Relaxed structures: Pnma ZrGe(001) on Pnma Ir3Si4(100)

3 cells of ZrGe(001) on 4 of Ir3Si4(100), with [100] along [010]; the film is strained by +4.3% and −1.1% in the plane and −0.5% along its normal. The learned potential PET-MAD placed the film on the substrate, for up to three pairs of terminations. DFT then relaxed up to 6 Å on each side of the interface, with the rest of the substrate held and the rest of the film rigid, and the same atoms of each slab alone.

The interface (30 Ge, 48 Ir, 64 Si and 30 Zr atoms), relaxed in r2SCAN+rVV10:
172
Lattice="7.382 0 0 0 11.5802 0 0 0 44.8" pbc="T T F"
Si 0.919 0.451 6.799
Si 4.61 0.451 6.799
Si 0.919 6.241 6.799
Si 4.61 6.241 6.799
Si 2.765 3.456 7.708
Si 6.457 3.456 7.708
Si 2.765 9.246 7.708
Si 6.457 9.246 7.708
Ir 2.764 5.743 8.282
Ir 6.455 5.743 8.282
Ir 2.764 11.533 8.282
Ir 6.455 11.533 8.282
Ir 0.918 2.203 8.359
Ir 4.609 2.203 8.359
Ir 0.918 7.993 8.359
Ir 4.609 7.993 8.359
Si 0.918 4.491 9.293
Si 4.609 4.491 9.293
Si 0.918 10.281 9.293
Si 4.609 10.281 9.293
Si 2.765 1.642 10.077
Si 6.456 1.642 10.077
Si 2.765 7.432 10.077
Si 6.456 7.432 10.077
Ir 0.918 2.914 11.139
Ir 4.609 2.914 11.139
Ir 2.766 5.169 11.132
Ir 6.457 5.169 11.132
Ir 0.918 8.704 11.139
Ir 4.609 8.704 11.139
Ir 2.766 10.959 11.132
Ir 6.457 10.959 11.132
Si 0.921 0.644 11.701
Si 4.612 0.644 11.701
Si 0.921 6.434 11.701
Si 4.612 6.434 11.701
Si 2.768 3.342 12.71
Si 6.459 3.342 12.71
Si 2.768 9.132 12.71
Si 6.459 9.132 12.71
Si 2.768 0.152 13.484
Si 6.459 0.152 13.484
Si 2.768 5.942 13.484
Si 6.459 5.942 13.484
Ir 0.923 1.764 13.829
Ir 4.614 1.764 13.829
Ir 0.923 7.555 13.829
Ir 4.614 7.555 13.829
Ir 2.768 4.026 15.013
Ir 6.459 4.026 15.013
Ir 2.768 9.816 15.013
Ir 6.459 9.816 15.013
Si 0.923 5.638 15.358
Si 4.614 5.638 15.358
Si 0.923 11.428 15.358
Si 4.614 11.428 15.358
Si 0.923 2.448 16.132
Si 4.614 2.448 16.132
Si 0.923 8.238 16.132
Si 4.614 8.238 16.132
Si 2.768 5.144 17.13
Si 6.459 5.144 17.13
Si 2.768 10.934 17.13
Si 6.459 10.934 17.13
Ir 0.923 0.62 17.702
Ir 4.614 0.62 17.702
Ir 2.768 2.897 17.743
Ir 6.459 2.897 17.743
Ir 0.923 6.41 17.702
Ir 4.614 6.41 17.702
Ir 2.768 8.687 17.743
Ir 6.459 8.687 17.743
Si 0.923 4.149 18.759
Si 4.614 4.149 18.759
Si 0.923 9.939 18.759
Si 4.614 9.939 18.759
Si 6.47 1.288 19.548
Si 2.773 7.047 19.527
Si 6.462 7.048 19.528
Si 2.752 1.269 19.55
Ir 4.632 0.025 20.473
Ir 4.61 5.766 20.502
Ir 2.835 9.344 20.521
Ir 2.719 3.504 20.607
Ir 6.479 3.514 20.605
Ir 0.914 5.821 20.562
Ir 6.439 9.315 20.552
Ir 0.912 11.558 20.55
Si 4.636 7.998 21.148
Si 0.957 8.121 21.07
Si 4.594 2.272 21.187
Si 0.896 2.209 21.282
Si 2.763 11.218 22.101
Si 2.829 5.334 22.157
Si 6.397 5.366 22.177
Si 6.425 11.143 22.164
Si 2.947 8.657 22.844
Si 6.436 8.529 22.909
Si 2.661 2.67 23.037
Si 6.395 2.669 23.008
Ir 4.542 1.059 23.182
Ir 1.094 7.189 23.184
Ir 4.586 6.954 23.27
Ir 0.827 1.155 23.395
Ir 5.821 4.543 24.325
Si 0.694 5.163 24.301
Ir 3.244 10.489 24.31
Ir 3.001 4.621 24.389
Si 1.058 9.174 24.39
Ir 6.363 10.479 24.438
Si 4.421 2.678 24.847
Si 4.723 8.714 24.925
Zr 1.284 2.965 25.94
Ge 6.703 1.028 25.963
Zr 1.42 6.951 26.205
Zr 1.395 10.859 26.285
Ge 6.836 8.831 26.389
Ge 6.883 5.042 26.491
Ge 3.229 1.167 26.976
Ge 3.129 4.962 27.134
Zr 5.079 6.935 27.185
Ge 3.122 8.874 27.219
Zr 5.222 3.046 27.339
Zr 5.132 10.779 27.326
Zr 0.393 1.126 28.729
Ge 2.451 3.025 28.814
Zr 0.512 4.977 28.89
Ge 2.446 6.944 28.939
Zr 0.448 8.876 28.894
Ge 2.439 10.826 28.951
Ge 6.1 6.914 29.847
Ge 6.139 3.064 29.911
Ge 6.094 10.802 29.911
Zr 4.107 1.158 30.039
Zr 4.101 4.982 30.048
Zr 4.109 8.85 30.062
Zr 1.446 3.059 31.475
Zr 1.446 6.919 31.475
Zr 1.446 10.78 31.475
Ge 6.819 1.134 31.601
Ge 6.819 4.994 31.601
Ge 6.819 8.854 31.601
Ge 3.128 1.135 32.621
Ge 3.128 4.995 32.621
Ge 3.128 8.855 32.621
Zr 5.136 3.056 32.747
Zr 5.136 6.916 32.747
Zr 5.136 10.776 32.747
Zr 0.427 1.122 34.166
Zr 0.427 4.982 34.166
Zr 0.427 8.842 34.166
Ge 2.438 3.054 34.271
Ge 2.438 6.914 34.271
Ge 2.438 10.774 34.271
Ge 6.169 3.05 35.341
Ge 6.169 6.91 35.341
Ge 6.169 10.77 35.341
Zr 4.145 1.123 35.387
Zr 4.145 4.983 35.387
Zr 4.145 8.843 35.387
Zr 1.443 3.051 36.827
Zr 1.443 6.911 36.827
Zr 1.443 10.771 36.827
Ge 6.886 1.122 37.395
Ge 6.886 4.982 37.395
Ge 6.886 8.842 37.395
Zr 4.978 3.051 37.904
Zr 4.978 6.911 37.904
Zr 4.978 10.771 37.904
Ge 3.077 1.119 37.967
Ge 3.077 4.98 37.967
Ge 3.077 8.84 37.967

The strained slab of Pnma ZrGe(001) alone (30 Ge and 30 Zr atoms), relaxed in r2SCAN+rVV10:
60
Lattice="7.382 0 0 0 11.5802 0 0 0 25.6" pbc="T T F"
Ge 6.955 0.962 6.896
Ge 6.955 4.822 6.896
Ge 6.955 8.682 6.896
Zr 1.448 2.892 6.997
Zr 1.448 6.752 6.997
Zr 1.448 10.612 6.997
Ge 3.351 0.962 7.682
Ge 3.35 4.822 7.684
Ge 3.35 8.682 7.683
Zr 5.389 2.892 8.088
Zr 5.389 6.752 8.088
Zr 5.389 10.612 8.088
Zr 0.672 0.961 9.511
Zr 0.672 4.821 9.511
Zr 0.672 8.681 9.511
Ge 2.659 2.891 9.603
Ge 2.659 6.751 9.604
Ge 2.659 10.611 9.603
Ge 6.335 2.892 10.638
Ge 6.335 6.752 10.638
Ge 6.335 10.612 10.638
Zr 4.306 0.961 10.705
Zr 4.306 4.821 10.706
Zr 4.305 8.681 10.705
Zr 1.661 2.888 12.165
Zr 1.661 6.749 12.165
Zr 1.661 10.609 12.165
Ge 7.034 0.963 12.292
Ge 7.034 4.823 12.292
Ge 7.034 8.683 12.292
Ge 3.342 0.964 13.312
Ge 3.342 4.824 13.312
Ge 3.342 8.684 13.312
Zr 5.35 2.885 13.438
Zr 5.35 6.745 13.438
Zr 5.35 10.605 13.438
Zr 0.642 0.951 14.856
Zr 0.642 4.811 14.856
Zr 0.642 8.671 14.856
Ge 2.652 2.883 14.962
Ge 2.652 6.743 14.962
Ge 2.652 10.603 14.962
Ge 6.384 2.879 16.031
Ge 6.384 6.739 16.031
Ge 6.384 10.6 16.031
Zr 4.36 0.952 16.078
Zr 4.36 4.812 16.078
Zr 4.36 8.672 16.078
Zr 1.658 2.88 17.517
Zr 1.658 6.74 17.517
Zr 1.658 10.6 17.517
Ge 7.101 0.951 18.085
Ge 7.101 4.811 18.085
Ge 7.101 8.671 18.085
Zr 5.193 2.88 18.595
Zr 5.193 6.74 18.595
Zr 5.193 10.6 18.595
Ge 3.292 0.949 18.658
Ge 3.292 4.809 18.658
Ge 3.292 8.669 18.658

The interface (30 Ge, 48 Ir, 64 Si and 30 Zr atoms), relaxed in r2SCAN+rVV10:
172
Lattice="7.382 0 0 0 11.5802 0 0 0 44.8" pbc="T T F"
Si 2.763 1.752 6.869
Si 6.454 1.752 6.869
Si 2.763 7.542 6.869
Si 6.454 7.542 6.869
Ir 0.917 2.943 7.801
Ir 4.608 2.943 7.801
Ir 2.76 5.164 7.753
Ir 6.451 5.164 7.753
Ir 0.917 8.733 7.801
Ir 4.608 8.733 7.801
Ir 2.76 10.954 7.753
Ir 6.451 10.954 7.753
Si 0.915 0.625 8.194
Si 4.606 0.625 8.194
Si 0.915 6.415 8.194
Si 4.606 6.415 8.194
Si 2.765 3.32 9.326
Si 6.456 3.32 9.326
Si 2.765 9.11 9.326
Si 6.456 9.11 9.326
Si 2.766 0.152 10.039
Si 6.457 0.152 10.039
Si 2.766 5.943 10.039
Si 6.457 5.943 10.039
Ir 0.921 1.72 10.429
Ir 4.612 1.72 10.429
Ir 0.921 7.51 10.429
Ir 4.612 7.51 10.429
Ir 2.767 4.027 11.604
Ir 6.458 4.027 11.604
Ir 2.767 9.817 11.604
Ir 6.458 9.817 11.604
Si 0.923 5.638 11.949
Si 4.614 5.638 11.949
Si 0.923 11.428 11.949
Si 4.614 11.428 11.949
Si 0.923 2.448 12.724
Si 4.614 2.448 12.724
Si 0.923 8.238 12.724
Si 4.614 8.238 12.724
Si 2.768 5.144 13.721
Si 6.459 5.144 13.721
Si 2.768 10.934 13.721
Si 6.459 10.934 13.721
Ir 0.923 0.62 14.294
Ir 4.614 0.62 14.294
Ir 2.768 2.897 14.334
Ir 6.459 2.897 14.334
Ir 0.923 6.41 14.294
Ir 4.614 6.41 14.294
Ir 2.768 8.687 14.334
Ir 6.459 8.687 14.334
Si 0.923 4.149 15.35
Si 4.614 4.149 15.35
Si 0.923 9.939 15.35
Si 4.614 9.939 15.35
Si 2.768 1.254 16.104
Si 6.459 1.254 16.104
Si 2.768 7.044 16.104
Si 6.459 7.044 16.104
Ir 0.923 0.002 17.119
Ir 4.614 0.002 17.119
Ir 0.923 5.792 17.119
Ir 4.614 5.792 17.119
Ir 2.768 3.515 17.16
Ir 6.459 3.515 17.16
Ir 2.768 9.306 17.16
Ir 6.459 9.306 17.16
Si 0.923 2.249 17.733
Si 4.614 2.249 17.733
Si 0.923 8.039 17.733
Si 4.614 8.039 17.733
Si 2.768 5.343 18.73
Si 6.459 5.343 18.73
Si 2.768 11.133 18.73
Si 6.459 11.133 18.73
Si 2.763 2.732 19.506
Si 6.461 2.737 19.503
Si 2.766 8.54 19.513
Si 6.459 8.543 19.52
Ir 0.921 6.944 19.845
Ir 4.611 6.931 19.825
Ir 0.916 1.132 19.869
Ir 4.612 1.134 19.853
Ir 2.755 4.624 20.991
Ir 6.468 4.615 20.998
Ir 2.768 10.436 21.027
Ir 6.464 10.443 21.05
Si 0.916 3.046 21.398
Si 4.617 3.075 21.39
Si 4.607 8.848 21.409
Si 0.932 8.862 21.426
Si 4.595 6.237 22.094
Si 0.912 6.288 22.137
Si 0.924 0.467 22.231
Si 4.606 0.476 22.167
Si 2.757 3.541 23.174
Si 6.465 3.519 23.216
Si 6.437 9.307 23.224
Si 2.807 9.314 23.255
Ir 2.759 5.822 23.648
Ir 6.426 5.815 23.628
Ir 2.824 0 23.792
Ir 6.375 0.015 23.825
Ir 0.933 2.297 23.828
Ir 4.601 2.332 23.783
Ir 4.627 8.009 23.755
Ir 0.929 8.095 23.773
Si 0.896 4.691 24.58
Si 0.868 10.468 24.62
Si 4.611 4.701 24.686
Si 4.711 10.174 24.829
Ge 4.851 1.091 25.932
Zr 2.763 3.08 26.13
Zr 6.242 6.953 26.08
Ge 0.781 1.193 26.157
Zr 2.759 6.909 26.164
Ge 0.799 8.798 26.382
Zr 2.753 10.832 26.518
Ge 0.727 5.073 26.856
Zr 6.462 10.828 27.22
Ge 4.537 4.997 27.303
Ge 4.535 8.785 27.313
Zr 6.48 2.996 27.448
Zr 1.728 1.113 28.817
Ge 3.9 2.866 28.845
Zr 1.95 8.841 28.92
Zr 2.028 4.918 29.045
Ge 3.891 6.916 29.036
Ge 3.928 10.874 28.983
Ge 0.166 6.885 29.891
Ge 0.121 10.722 29.88
Ge 0.167 3.041 29.979
Zr 5.526 4.941 30.127
Zr 5.564 1.106 30.165
Zr 5.533 8.815 30.151
Zr 2.854 3.033 31.55
Zr 2.854 6.893 31.55
Zr 2.854 10.753 31.55
Ge 0.845 1.098 31.676
Ge 0.845 4.959 31.676
Ge 0.845 8.819 31.676
Ge 4.535 1.098 32.697
Ge 4.535 4.958 32.697
Ge 4.535 8.818 32.697
Zr 6.543 3.036 32.823
Zr 6.543 6.896 32.823
Zr 6.543 10.757 32.823
Zr 1.835 1.11 34.241
Zr 1.835 4.97 34.241
Zr 1.835 8.83 34.241
Ge 3.845 3.038 34.346
Ge 3.845 6.898 34.346
Ge 3.845 10.758 34.346
Ge 0.195 3.042 35.416
Ge 0.195 6.902 35.416
Ge 0.195 10.762 35.416
Zr 5.553 1.109 35.462
Zr 5.553 4.969 35.462
Zr 5.553 8.829 35.462
Zr 2.851 3.041 36.902
Zr 2.851 6.901 36.902
Zr 2.851 10.761 36.902
Ge 0.911 1.11 37.47
Ge 0.911 4.971 37.47
Ge 0.911 8.831 37.47
Ge 4.484 1.113 38.043
Zr 6.386 3.042 37.979
Ge 4.484 4.973 38.043
Zr 6.386 6.902 37.979
Ge 4.484 8.833 38.043
Zr 6.386 10.762 37.979

The interface (30 Ge, 48 Ir, 64 Si and 30 Zr atoms), relaxed in r2SCAN+rVV10:
172
Lattice="7.382 0 0 0 11.5802 0 0 0 44.8" pbc="T T F"
Si 2.769 2.576 6.86
Si 6.46 2.576 6.86
Si 2.769 8.366 6.86
Si 6.46 8.366 6.86
Ir 0.922 1.188 7.199
Ir 4.613 1.188 7.199
Ir 0.922 6.978 7.199
Ir 4.613 6.978 7.199
Ir 2.767 4.546 8.255
Ir 6.458 4.546 8.255
Ir 2.767 10.336 8.255
Ir 6.458 10.336 8.255
Si 0.922 3.057 8.594
Si 4.613 3.057 8.594
Si 0.922 8.847 8.594
Si 4.613 8.847 8.594
Si 0.924 0.388 9.363
Si 4.615 0.388 9.363
Si 0.924 6.178 9.363
Si 4.615 6.178 9.363
Si 2.769 3.535 10.362
Si 6.46 3.535 10.362
Si 2.769 9.325 10.362
Si 6.46 9.325 10.362
Ir 0.922 2.257 10.947
Ir 4.613 2.257 10.947
Ir 0.922 8.047 10.947
Ir 4.613 8.047 10.947
Ir 2.766 0.01 10.985
Ir 6.457 0.01 10.985
Ir 2.766 5.8 10.985
Ir 6.457 5.8 10.985
Si 0.923 4.536 11.991
Si 4.614 4.536 11.991
Si 0.923 10.326 11.991
Si 4.614 10.326 11.991
Si 2.768 1.641 12.744
Si 6.459 1.641 12.744
Si 2.768 7.431 12.744
Si 6.459 7.431 12.744
Ir 0.923 2.893 13.76
Ir 4.614 2.893 13.76
Ir 2.768 5.17 13.801
Ir 6.459 5.17 13.801
Ir 0.923 8.683 13.76
Ir 4.614 8.683 13.76
Ir 2.768 10.96 13.801
Ir 6.459 10.96 13.801
Si 0.923 0.646 14.373
Si 4.614 0.646 14.373
Si 0.923 6.436 14.373
Si 4.614 6.436 14.373
Si 2.768 3.342 15.371
Si 6.459 3.342 15.371
Si 2.768 9.132 15.371
Si 6.459 9.132 15.371
Si 2.768 0.152 16.145
Si 6.459 0.152 16.145
Si 2.768 5.942 16.145
Si 6.459 5.942 16.145
Ir 0.923 1.764 16.49
Ir 4.614 1.764 16.49
Ir 0.923 7.555 16.49
Ir 4.614 7.555 16.49
Ir 2.768 4.026 17.674
Ir 6.459 4.026 17.674
Ir 2.768 9.816 17.674
Ir 6.459 9.816 17.674
Si 0.923 5.638 18.019
Si 4.614 5.638 18.019
Si 0.923 11.428 18.019
Si 4.614 11.428 18.019
Si 0.923 2.448 18.794
Si 4.614 2.448 18.794
Si 0.923 8.238 18.794
Si 4.614 8.238 18.794
Si 2.773 5.138 19.808
Si 6.456 5.167 19.801
Si 2.776 10.934 19.818
Si 6.455 10.94 19.827
Ir 0.93 0.63 20.31
Ir 6.444 2.893 20.304
Ir 0.933 6.42 20.298
Ir 4.606 0.624 20.406
Ir 4.603 6.414 20.374
Ir 2.801 8.684 20.361
Ir 2.799 2.9 20.474
Ir 6.437 8.701 20.462
Si 0.933 4.122 21.37
Si 4.628 4.15 21.427
Si 0.933 9.871 21.42
Si 4.639 9.976 21.516
Si 6.469 1.362 22.147
Si 2.759 7.046 22.165
Si 2.727 1.271 22.279
Si 6.345 7.204 22.317
Ir 6.557 3.586 23.042
Ir 0.771 5.88 23.017
Ir 2.831 9.287 23.111
Ir 0.815 11.579 23.054
Ir 4.613 5.73 23.233
Ir 4.707 0.106 23.319
Ir 2.592 3.432 23.412
Ir 6.395 9.353 23.473
Si 4.726 2.464 23.844
Si 4.576 7.923 24.046
Si 0.948 8.128 24.041
Si 0.655 2.178 24.287
Si 2.491 5.619 24.409
Si 2.664 11.209 24.383
Si 6.595 5.194 24.753
Si 6.643 11.394 24.896
Ge 1.941 3.612 26.08
Zr 4.053 9.45 26.061
Zr 3.913 1.59 26.155
Zr 4.179 5.698 26.232
Ge 2.021 7.461 26.267
Ge 1.986 11.265 26.581
Ge 5.684 3.534 27.083
Zr 0.276 1.645 27.199
Zr 0.319 9.355 27.236
Ge 5.744 7.541 27.272
Ge 5.683 11.31 27.322
Zr 0.269 5.503 27.372
Zr 2.954 3.621 28.739
Zr 2.968 7.468 28.816
Ge 4.979 1.748 28.936
Zr 3.057 11.354 28.939
Ge 4.995 5.533 28.956
Ge 4.977 9.374 28.966
Ge 1.266 1.698 29.861
Ge 1.284 5.543 29.922
Ge 1.268 9.414 29.882
Zr 6.651 3.62 30.081
Zr 6.66 7.481 30.11
Zr 6.641 11.345 30.075
Zr 3.985 1.686 31.498
Zr 3.985 5.546 31.498
Zr 3.985 9.406 31.498
Ge 1.976 3.621 31.625
Ge 1.976 7.481 31.625
Ge 1.976 11.341 31.625
Ge 5.666 3.621 32.645
Ge 5.666 7.481 32.645
Ge 5.666 11.341 32.645
Zr 0.292 1.683 32.771
Zr 0.292 5.543 32.771
Zr 0.292 9.403 32.771
Zr 2.966 3.609 34.189
Zr 2.966 7.469 34.189
Zr 2.966 11.329 34.189
Ge 4.976 1.681 34.295
Ge 4.976 5.541 34.295
Ge 4.976 9.401 34.295
Ge 1.326 1.677 35.364
Zr 6.684 3.61 35.411
Ge 1.326 5.537 35.364
Zr 6.684 7.47 35.411
Ge 1.326 9.397 35.364
Zr 6.684 11.33 35.411
Zr 3.982 1.677 36.85
Zr 3.982 5.538 36.85
Zr 3.982 9.398 36.85
Ge 2.042 3.608 37.419
Ge 2.042 7.468 37.419
Ge 2.042 11.329 37.419
Zr 0.135 1.677 37.928
Zr 0.135 5.537 37.928
Zr 0.135 9.398 37.928
Ge 5.615 3.606 37.991
Ge 5.615 7.466 37.991
Ge 5.615 11.326 37.991
